Relaxed crystal structures

GeVO2 (C2/m), relaxed in r2SCAN+U:
{"group": "C2/m", "cell": {"a": 5.191, "b": 2.938, "c": 6.555, "beta": 104.27}, "sites": [["Ge", "2a", 0, 0, 0], ["V", "2d", 0, 0.5, 0.5], ["O", "4i", 0.108, 0, 0.333]]}

GeO2 (P42/mnm), relaxed in r2SCAN+U:
{"group": "P4_2/mnm", "cell": {"a": 4.411, "c": 2.87}, "sites": [["Ge", "2a", 0, 0, 0], ["O", "4f", 0.306, 0.306, 0]]}
